Relaxed structures: CsGaF4

In CsGaF4, every Ga atom was replaced by Al or Sc. Each began in the structure of CsGaF4, and the atoms and the lattice relaxed within its symmetry.

CsGaF4 (I-4m2), relaxed in PBEsol (VASP) (doubtful):
{"group": "I-4m2", "cell": {"a": 7.734, "c": 3.948}, "sites": [["Cs", "2c", 0, 0.5, 0.25], ["F", "8i", 0, 0.1978, 0.736], ["Ga", "2b", 0, 0, 0.5]]}

CsScF4 (I-4m2), held on the lattice of CsGaF4, relaxed in PBEsol (VASP) (doubtful):
{"group": "I-4m2", "cell": {"a": 7.734, "c": 3.949}, "sites": [["Cs", "2c", 0, 0.5, 0.25], ["F", "8i", 0, 0.2077, 0.7587], ["Sc", "2b", 0, 0, 0.5]]}
